Relaxed surfaces of Sc3AsTe2 (C2/m)

Miller indices refer to the conventional cell with roughly a = 6.9 Å, b = 12.0 Å, c = 7.0 Å, beta = 109.3°. A slab's termination, or an adsorbate's site, needn't be the most stable one. Unless it was free, the lattice is the bulk crystal's, which may come from another functional.

A (10-1) slab with Sc4Te8 beyond the crystal's formula (As16Sc52Te40), relaxed in PBEsol:
108
Lattice="14.4453 0 0 5.4285 13.3864 0 0 0 26.6057" pbc="T T F"
Te 3.947 4.997 7.402
Te 13.76 11.607 7.402
Te 6.049 1.409 7.508
Te 9.393 3.869 7.534
Te 12.758 6.135 7.534
Te 16.295 8.31 7.508
As 11.636 0.599 7.61
As 14.946 2.828 7.61
Te 4.898 10.731 7.578
Te 8.088 12.88 7.578
Sc 14.329 0.172 7.741
Sc 9.004 1.019 7.823
Sc 12.291 3.199 7.761
Sc 15.546 5.426 7.823
Sc 3.142 2.23 7.898
Sc 6.578 4.06 7.949
Sc 13.639 8.817 7.949
Sc 16.626 11.313 7.898
Sc 11.556 0.421 10.34
Sc 15.141 2.836 10.34
Te 9.911 6.732 10.272
Te 7.711 9.998 10.318
Sc 5.918 1.825 10.412
Sc 3.998 4.806 10.36
Te 4.342 7.753 10.395
Sc 15.959 8.588 10.412
Sc 13.917 11.487 10.36
Te 11.057 12.276 10.395
Te 14.413 0.047 10.514
As 3.28 2.211 10.495
Te 12.181 3.362 10.501
As 6.632 4.452 10.527
As 13.255 8.914 10.527
Sc 4.802 10.594 10.506
As 16.592 11.178 10.495
Sc 8.252 12.918 10.506
Te 8.772 1.064 10.601
Sc 9.253 3.952 10.589
Te 15.592 5.657 10.601
Sc 12.735 6.297 10.589
Sc 7.087 7.109 10.587
Sc 10.623 9.49 10.587
Sc 3.228 2.095 13.114
Sc 16.719 11.183 13.114
Sc 6.754 4.477 13.218
Sc 13.187 8.81 13.218
Te 11.738 0.648 13.303
Te 6.077 1.7 13.303
Te 14.862 2.752 13.303
Sc 12.002 3.627 13.289
As 9.363 3.938 13.335
Te 3.812 5.039 13.303
As 12.706 6.189 13.335
Sc 10.063 6.506 13.303
Te 7.227 7.34 13.303
Te 16.014 8.393 13.303
Te 10.356 9.447 13.303
Sc 7.52 10.281 13.303
As 4.877 10.598 13.271
Te 13.771 11.748 13.303
As 8.22 12.849 13.271
Sc 5.581 13.16 13.317
Sc 4.396 7.977 13.388
Sc 10.829 12.31 13.388
Sc 8.927 1.305 13.491
Sc 15.309 5.604 13.491
Te 3.382 2.337 16.005
Sc 6.961 7.296 16.019
Sc 10.496 9.678 16.019
Sc 4.849 10.49 16.017
Te 16.437 11.13 16.005
Sc 8.33 12.835 16.017
Te 14.419 0.039 16.104
As 8.875 1.189 16.111
Te 12.187 3.353 16.092
Sc 9.332 3.869 16.1
As 15.437 5.609 16.111
Sc 12.782 6.193 16.1
As 4.328 7.873 16.079
As 10.951 12.334 16.079
Sc 6.237 1.576 16.194
Te 6.526 4.511 16.211
Sc 3.666 5.299 16.245
Sc 16.07 8.199 16.194
Te 13.241 9.034 16.211
Sc 13.585 11.981 16.245
Sc 11.459 0.565 16.266
Sc 15.044 2.979 16.266
Te 9.872 6.789 16.288
Te 7.672 10.055 16.333
Sc 9.013 1.171 18.708
Sc 15.402 5.474 18.708
Sc 3.944 7.97 18.657
Sc 11.006 12.727 18.657
Sc 14.309 0.202 18.845
Sc 3.151 2.382 18.782
Sc 16.483 11.361 18.782
Sc 12.271 3.228 18.865
As 11.654 0.572 18.996
As 14.964 2.802 18.996
Te 9.495 3.907 19.028
Te 12.685 6.056 19.028
Te 6.106 1.992 19.098
Te 15.734 8.477 19.098
Te 4.825 10.651 19.071
Te 8.19 12.918 19.071
Te 3.823 5.18 19.204
Te 13.637 11.79 19.204

A (10-1) slab with AsScTe2 beyond the crystal's formula (As16Sc46Te32), relaxed in PBEsol:
94
Lattice="11.9809 0 0 0 16.1399 0 0 0 23.7648" pbc="T T F"
Te 5.979 1.991 7.283
Te 5.98 5.995 7.342
Te 5.986 10.053 7.337
Te 6.09 14.19 7.36
Te 1.93 6.004 7.476
Te 10.019 5.999 7.451
Te 1.922 14.124 7.524
Te 10.06 14.081 7.484
As 10.011 1.988 7.567
As 1.917 9.959 7.592
As 9.974 10.063 7.564
As 1.992 1.986 7.653
Sc 8.126 3.859 7.838
Sc 0.051 11.797 7.825
Sc 8.068 11.964 7.803
Sc 3.869 0.035 7.944
Sc 8.117 0.078 7.946
Sc 0.021 0.189 7.874
Sc 0.006 3.757 7.875
Sc 3.844 3.872 7.863
Sc 3.87 8.143 7.915
Sc 8.063 8.141 7.943
Sc 11.912 8.229 7.851
Sc 2.159 10.022 10.226
Sc 5.99 14.378 10.231
Sc 5.984 1.759 10.273
Sc 9.852 1.919 10.287
Sc 5.994 6.322 10.264
Sc 5.98 9.846 10.261
Sc 9.826 9.962 10.277
Sc 2.133 1.922 10.405
Te 4.088 12.119 10.376
Sc 2.12 6.139 10.538
Sc 9.85 6.159 10.52
As 3.974 8.069 10.52
As 7.981 8.066 10.547
Sc 2.138 14.201 10.503
Sc 9.858 14.238 10.513
Te 0.009 0.007 10.649
As 7.994 0.003 10.55
Te 4.104 4.038 10.621
Te 7.882 4.035 10.59
Te 11.979 4.043 10.622
Te 0.011 8.08 10.621
Te 7.896 12.111 10.568
Te 11.965 12.111 10.579
As 3.984 16.138 10.553
Te 5.98 6.075 13.144
Te 1.887 10.116 13.144
Te 5.992 10.112 13.142
Te 5.982 14.148 13.116
Te 6.006 2.044 13.186
Te 10.075 2.044 13.197
As 2.016 6.086 13.245
As 9.99 6.089 13.217
Sc 3.871 8.016 13.227
Sc 8.122 7.996 13.245
Te 10.089 10.12 13.174
As 2.006 14.157 13.211
As 9.977 14.152 13.214
Sc 3.853 16.094 13.262
Sc 8.113 16.057 13.251
Te 1.902 2.036 13.388
Sc 3.857 12.233 13.36
Sc 3.832 4.133 13.539
Sc 8.145 4.193 13.487
Sc 0.011 4.309 13.504
Sc 11.977 7.832 13.501
Sc 8.119 12.236 13.478
Sc 0.007 12.396 13.492
Sc 0 15.917 13.534
Sc 9.908 6.014 15.822
Sc 2.122 14.12 15.821
Sc 9.854 14.077 15.819
Sc 5.939 2.358 15.94
Sc 6.059 5.926 15.914
Sc 2.12 6.012 15.85
Sc 2.146 10.283 15.901
Sc 9.845 10.296 15.927
Sc 5.985 10.398 15.89
Sc 5.969 13.966 15.891
Sc 9.903 2.191 15.962
As 3.998 12.169 16.112
Te 4.069 0.031 16.241
As 7.998 4.092 16.201
As 4.074 4.196 16.173
As 7.96 12.167 16.198
Te 7.911 0.074 16.281
Te 4.06 8.15 16.289
Te 7.952 8.156 16.313
Te 0.005 4.102 16.428
Te 0.01 8.159 16.423
Te 11.881 16.104 16.405
Te 0.012 12.164 16.482

A (10-1) slab with Sc4Te6 beyond the crystal's formula (As16Sc52Te38), relaxed in PBEsol:
106
Lattice="8.07 0 0 0 23.9617 0 0 0 29.4466" pbc="T T F"
Te 6.019 18.284 7.349
Te 2.024 21.885 7.437
Te 1.925 17.62 7.54
Sc 3.678 19.686 7.826
Sc 0.224 19.777 7.904
Te 8.047 0.088 10.046
Te 4.074 0.068 10.146
Te 8.063 11.941 10.145
Te 4.044 11.934 10.232
Te 4.029 4.088 10.316
Sc 6.299 17.881 10.297
As 0.007 4.034 10.382
Te 4.037 7.918 10.375
As 0.002 7.973 10.403
Te 4.032 15.943 10.362
As 8.055 15.871 10.387
Sc 1.756 17.881 10.437
As 8.042 19.964 10.454
Sc 1.894 21.9 10.481
Te 4.068 19.903 10.558
Sc 6.187 21.936 10.632
Sc 6.182 2.19 10.676
Sc 1.77 6.004 10.729
Sc 6.309 6 10.729
Sc 6.186 9.818 10.715
Sc 6.161 14.057 10.687
Sc 1.91 2.131 10.769
Sc 1.907 9.859 10.792
Sc 1.918 14.019 10.798
Sc 0.226 0.024 13.015
Sc 3.725 0.013 13.04
Sc 0.076 3.851 13.089
Sc 0.069 8.135 13.119
Sc 0.06 15.829 13.083
Sc 0.072 20.127 13.058
Sc 0.234 11.957 13.173
Sc 3.722 11.971 13.18
As 1.983 21.976 13.229
Te 1.97 17.968 13.333
Te 6.011 17.975 13.268
Te 6.015 1.905 13.433
As 1.989 2.012 13.376
Sc 3.892 3.877 13.365
Sc 3.903 8.101 13.442
As 1.995 9.962 13.377
As 1.98 13.982 13.401
Sc 3.909 15.848 13.359
Sc 3.884 20.109 13.448
Te 6.019 22.084 13.395
Te 1.966 5.993 13.513
Te 6.016 5.992 13.497
Te 6.017 10.087 13.48
Te 6.024 13.851 13.456
Te 8.009 -0.002 15.95
Te 3.989 23.959 15.934
Te 8.01 4.085 16.013
Sc 2.071 9.843 15.999
As 3.975 15.97 16.045
Te 8.001 16.101 15.99
Te 8.008 19.865 15.967
Sc 2.052 21.851 16.004
Sc 2.063 2.114 16.082
As 3.966 3.978 16.071
Te 8.006 7.868 16.052
Te 3.985 11.984 16.114
Sc 2.046 14.105 16.087
As 3.96 19.99 16.07
As 3.972 7.976 16.218
Te 8.014 11.977 16.179
Sc 2.233 17.981 16.267
Sc 5.721 17.995 16.274
Sc 5.886 21.817 16.327
Sc 5.879 2.139 16.358
Sc 2.23 5.978 16.407
Sc 5.729 5.967 16.432
Sc 5.883 9.826 16.388
Sc 5.895 14.124 16.364
Sc 4.037 15.933 18.648
Sc 4.045 3.859 18.678
Sc 4.048 20.093 18.655
Sc 7.839 20.134 18.731
Sc 4.185 23.948 18.717
Sc 7.716 23.952 18.718
Sc 7.843 3.8 18.77
Sc 7.838 8.016 18.814
Sc 7.864 15.895 18.759
Te 1.887 10.049 18.889
Sc 4.061 8.052 18.966
As 5.983 9.988 18.992
Sc 4.199 12.072 19.01
As 5.953 21.979 19.044
Te 1.926 1.903 19.13
As 5.948 1.956 19.065
Sc 7.725 12.072 19.15
Te 1.923 14.009 19.085
As 5.97 14.082 19.06
Te 1.918 22.034 19.072
Te 1.911 18.018 19.215
Te 1.881 5.923 19.301
Te 5.961 18.011 19.302
Te 5.978 5.902 19.4
Sc 5.731 10.175 21.543
Sc 2.277 10.266 21.621
Te 4.03 12.332 21.906
Te 3.931 8.067 22.009
Te 8.006 11.669 22.097

A (10-1) slab with Sc4Te8 beyond the crystal's formula (As16Sc52Te40), relaxed in PBEsol:
108
Lattice="11.9809 0 0 0 16.1399 0 0 0 26.6057" pbc="T T F"
Te 5.99 5.681 7.309
Te 5.99 9.878 7.317
Te 5.99 2.022 7.427
Te 1.965 6.029 7.517
Te 10.015 6.029 7.517
Te 5.99 14.3 7.54
As 1.946 2.012 7.642
As 10.035 2.012 7.642
Te 1.956 14.221 7.623
Te 10.025 14.221 7.623
Sc 0 0.139 7.85
Sc 0 3.849 7.858
Sc 3.788 3.854 7.897
Sc 8.192 3.854 7.897
Sc 4.236 7.748 7.893
Sc 7.745 7.748 7.893
Sc 3.882 0.068 7.981
Sc 8.098 0.068 7.981
Te 0 8.151 10.17
Sc 5.99 9.815 10.228
Te 0 12.075 10.211
Sc 2.152 1.951 10.343
Sc 9.829 1.951 10.343
Sc 5.99 6.297 10.328
Te 4.063 12.087 10.323
Te 7.918 12.087 10.323
Sc 5.99 1.789 10.447
As 3.952 8.081 10.437
As 8.028 8.081 10.437
Sc 5.99 14.34 10.358
Sc 2.11 14.195 10.532
Sc 9.871 14.195 10.532
Te 0 0.038 10.637
As 3.991 0.007 10.6
As 7.99 0.007 10.6
Te 0 4.042 10.615
Sc 2.076 6.168 10.558
Sc 9.905 6.168 10.558
Sc 2.122 10.045 10.632
Sc 9.859 10.045 10.632
Te 4.092 4.059 10.658
Te 7.888 4.059 10.658
Sc 3.858 7.997 13.049
Sc 8.122 7.997 13.049
Sc 0 7.826 13.122
Sc 0 12.415 13.099
Te 1.891 2.052 13.229
Te 10.09 2.052 13.229
Te 5.99 10.115 13.212
As 2.01 6.085 13.303
Te 5.99 6.085 13.303
As 9.971 6.085 13.303
Sc 3.879 12.228 13.318
Sc 8.102 12.228 13.318
As 2.017 14.155 13.303
Te 5.99 14.155 13.303
As 9.964 14.155 13.303
Sc 3.879 16.082 13.288
Sc 8.102 16.082 13.288
Te 5.99 2.055 13.394
Te 1.891 10.118 13.376
Te 10.09 10.118 13.376
Sc 0 4.344 13.484
Sc 0 15.895 13.506
Sc 3.858 4.173 13.557
Sc 8.122 4.173 13.557
Te 4.092 8.111 15.947
Te 7.888 8.111 15.947
Sc 2.122 2.125 15.973
Sc 9.859 2.125 15.973
Sc 2.076 6.002 16.048
Sc 9.905 6.002 16.048
Te 0 8.128 15.991
Te 0 12.131 15.969
As 3.991 12.163 16.006
As 7.99 12.163 16.006
Sc 2.11 14.115 16.074
Sc 9.871 14.115 16.074
As 3.952 4.089 16.169
As 8.028 4.089 16.169
Sc 5.99 10.381 16.158
Sc 5.99 13.97 16.247
Te 4.063 0.083 16.283
Te 7.918 0.083 16.283
Sc 5.99 5.873 16.278
Sc 2.152 10.219 16.263
Sc 9.829 10.219 16.263
Te 0 0.095 16.395
Sc 5.99 2.355 16.377
Te 0 4.019 16.436
Sc 3.882 12.102 18.625
Sc 8.098 12.102 18.625
Sc 4.236 4.422 18.713
Sc 7.745 4.422 18.713
Sc 0 8.321 18.747
Sc 3.788 8.316 18.708
Sc 8.192 8.316 18.708
Sc 0 12.031 18.756
As 1.946 10.157 18.963
As 10.035 10.157 18.963
Te 1.956 14.089 18.982
Te 10.025 14.089 18.982
Te 1.965 6.141 19.088
Te 10.015 6.141 19.088
Te 5.99 14.009 19.066
Te 5.99 10.147 19.178
Te 5.99 2.292 19.289
Te 5.99 6.489 19.297

A (10-1) slab with Sc6Te8 beyond the crystal's formula (As12Sc42Te32), relaxed in PBEsol:
86
Lattice="11.9809 0 0 0 16.1399 0 0 0 23.7648" pbc="T T F"
Te 6.152 1.912 7.317
Te 5.898 6.276 7.375
Te 5.99 10.078 7.403
Te 9.999 6.021 7.506
Te 1.955 6.163 7.529
Te 6.043 13.844 7.471
Te 10.052 14.103 7.483
Te 2.016 14.15 7.5
As 10.048 10.044 7.597
As 1.922 10.103 7.706
Sc 7.755 4.342 7.819
Sc 3.778 11.931 7.811
Sc 8.229 11.904 7.818
Sc 0.015 8.227 7.867
Sc 11.97 11.922 7.871
Sc 3.789 8.219 7.997
Sc 8.115 8.163 7.967
Sc 4.271 15.889 7.994
Sc 7.896 15.866 8.031
Te 0.025 0.052 10.203
Sc 5.984 1.711 10.271
Te 4.077 4.017 10.282
Te 11.969 4 10.306
Sc 5.968 6.316 10.3
Sc 9.848 9.984 10.333
Sc 9.87 1.901 10.482
Sc 2.146 1.956 10.527
Te 7.883 4.019 10.542
Sc 2.098 6.102 10.454
Sc 9.882 6.134 10.504
Sc 5.997 9.831 10.469
Sc 2.122 10.02 10.486
Te 4.111 12.118 10.525
Te 7.896 12.11 10.547
Sc 2.093 14.236 10.54
Sc 9.91 14.241 10.52
Sc 6.004 14.38 10.541
As 3.968 16.129 10.548
Te 0.009 8.083 10.625
As 3.96 8.088 10.602
As 7.996 8.068 10.57
Te 0.002 12.108 10.626
As 8.019 16.127 10.588
Te 5.989 2.047 13.138
Te 5.981 6.072 13.14
Te 1.88 2.037 13.239
Te 10.075 2.045 13.218
As 2.031 6.067 13.163
As 9.975 6.087 13.195
Te 10.089 10.136 13.223
Sc 3.844 12.199 13.238
As 2.022 14.166 13.217
As 9.953 14.168 13.177
Sc 11.968 15.915 13.224
Sc 3.898 16.059 13.225
Sc 8.061 16.054 13.245
Sc 3.869 4.135 13.279
Sc 11.974 4.324 13.296
Sc 8.09 8.021 13.261
Sc 3.892 8.053 13.311
Sc 8.101 12.254 13.283
Sc 8.123 4.171 13.432
Sc 0.022 7.839 13.465
Te 1.914 10.138 13.482
Te 6.002 10.155 13.459
Sc 0.006 12.444 13.494
Te 5.965 14.103 13.561
Sc 10.075 14.429 15.734
Sc 2.202 5.936 15.768
Sc 9.856 5.992 15.798
Sc 1.72 14.406 15.771
Sc 6.002 2.233 15.894
Sc 9.742 2.251 15.947
Sc 5.975 5.928 15.898
Sc 10.216 9.813 15.946
Sc 2.213 2.224 15.954
As 4.068 4.052 16.059
As 7.923 4.111 16.167
Te 4.035 7.992 16.235
Te 3.974 0.004 16.265
Te 7.919 0.052 16.282
Te 11.928 0.311 16.294
Te 7.973 8.134 16.259
Te 0.001 4.077 16.362
Te 0.093 7.879 16.389
Te 11.82 12.243 16.448

A (10-1) slab with AsScTe2 beyond the crystal's formula (As16Sc46Te32), relaxed in PBEsol:
94
Lattice="11.9809 0 0 0 16.1399 0 0 0 23.7648" pbc="T T F"
Te 5.99 10.039 7.234
Te 5.99 1.989 7.304
Te 5.99 6.054 7.31
Te 5.99 14.086 7.446
Te 1.915 6.036 7.463
Te 10.066 6.036 7.463
Te 1.971 14.047 7.527
Te 10.01 14.047 7.527
As 2.076 2.043 7.606
As 9.904 2.043 7.606
As 1.986 10.063 7.55
As 9.995 10.063 7.55
Sc 0 3.671 7.836
Sc 3.885 3.948 7.829
Sc 8.096 3.948 7.829
Sc 0 11.872 7.837
Sc 3.87 11.947 7.845
Sc 8.111 11.947 7.845
Sc 3.87 0.051 7.944
Sc 8.11 0.051 7.944
Sc 3.88 8.154 7.949
Sc 8.101 8.154 7.949
Sc 0 8.31 7.857
Sc 5.99 6.33 10.248
Sc 5.99 9.824 10.234
Sc 5.99 1.741 10.293
Sc 2.111 1.897 10.257
Sc 9.87 1.897 10.257
Sc 2.156 9.978 10.257
Sc 9.825 9.978 10.257
Te 0 16.12 10.348
Sc 5.99 14.384 10.429
Sc 2.127 6.162 10.514
Sc 9.854 6.162 10.514
Sc 2.098 14.22 10.525
Sc 9.883 14.22 10.525
As 3.977 16.133 10.547
As 8.004 16.133 10.547
Te 4.096 4.036 10.59
Te 7.885 4.036 10.59
Te 0 4.057 10.588
Te 0 8.09 10.632
As 3.989 8.068 10.552
As 7.991 8.068 10.552
Te 0 12.084 10.595
Te 4.102 12.102 10.611
Te 7.879 12.102 10.611
Te 5.99 6.065 13.133
Te 1.888 2.053 13.154
Te 5.99 2.071 13.17
Te 10.093 2.053 13.154
As 2.001 6.087 13.212
As 9.98 6.087 13.212
Te 1.894 10.119 13.174
Te 5.99 10.098 13.177
Te 10.087 10.119 13.174
As 2.013 14.162 13.218
As 9.967 14.162 13.218
Sc 3.893 16.075 13.24
Sc 8.088 16.075 13.24
Sc 3.864 7.993 13.251
Sc 8.117 7.993 13.251
Sc 0 15.91 13.335
Te 5.99 14.175 13.417
Sc 3.835 4.177 13.507
Sc 8.146 4.177 13.507
Sc 0 4.331 13.531
Sc 0 7.825 13.517
Sc 3.879 12.258 13.508
Sc 8.101 12.258 13.508
Sc 0 12.414 13.472
Sc 2.11 6.001 15.816
Sc 9.871 6.001 15.816
Sc 2.12 14.104 15.821
Sc 9.861 14.104 15.821
Sc 2.121 2.208 15.92
Sc 9.86 2.208 15.92
Sc 5.99 2.283 15.928
Sc 5.99 5.845 15.908
Sc 2.106 10.207 15.935
Sc 9.875 10.207 15.935
Sc 5.99 10.484 15.929
Te 4.02 0.108 16.238
Te 7.961 0.108 16.238
As 4.004 4.092 16.215
As 7.977 4.092 16.215
As 3.914 12.112 16.158
As 8.067 12.112 16.158
Te 0 0.069 16.318
Te 4.075 8.119 16.302
Te 7.906 8.119 16.302
Te 0 4.116 16.531
Te 0 8.1 16.455
Te 0 12.166 16.461
